Relaxed surfaces of Mn3In3PdAgRh4 (P21)

Miller indices refer to the conventional cell with roughly a = 4.6 Å, b = 6.1 Å, c = 13.8 Å, beta = 96.5°. A slab's termination, or an adsorbate's site, needn't be the most stable one. Unless it was free, the lattice is the bulk crystal's, which may come from another functional.

A (001) slab (2 Ag, 6 In, 6 Mn, 2 Pd and 8 Rh atoms, net moment 27.5 μB), relaxed in r2SCAN:
24
Lattice="4.5014 0 0 0 6.2515 0 0 0 25.6005" pbc="T T F"
In 0.63 4.755 7.1
Ag 2.88 3.154 7.227
Mn 0.63 1.501 7.323
Pd 2.88 6.214 7.392
Rh 0.633 3.141 9.405
Rh 0.633 6.243 9.455
In 2.883 1.571 9.56
Mn 2.883 4.692 9.56
Mn 0.632 1.565 11.679
Rh 2.882 3.136 11.725
In 0.632 4.678 11.679
Rh 2.883 6.234 11.719
Rh 0.63 0.01 13.876
In 2.881 1.552 13.921
Rh 0.63 3.108 13.881
Mn 2.881 4.691 13.922
Mn 0.629 1.567 16.041
In 0.63 4.697 16.04
Rh 2.879 3.117 16.145
Rh 2.879 0.015 16.195
Pd 0.633 3.088 18.208
Mn 2.883 4.627 18.278
Ag 0.632 0.029 18.374
In 2.883 1.629 18.501
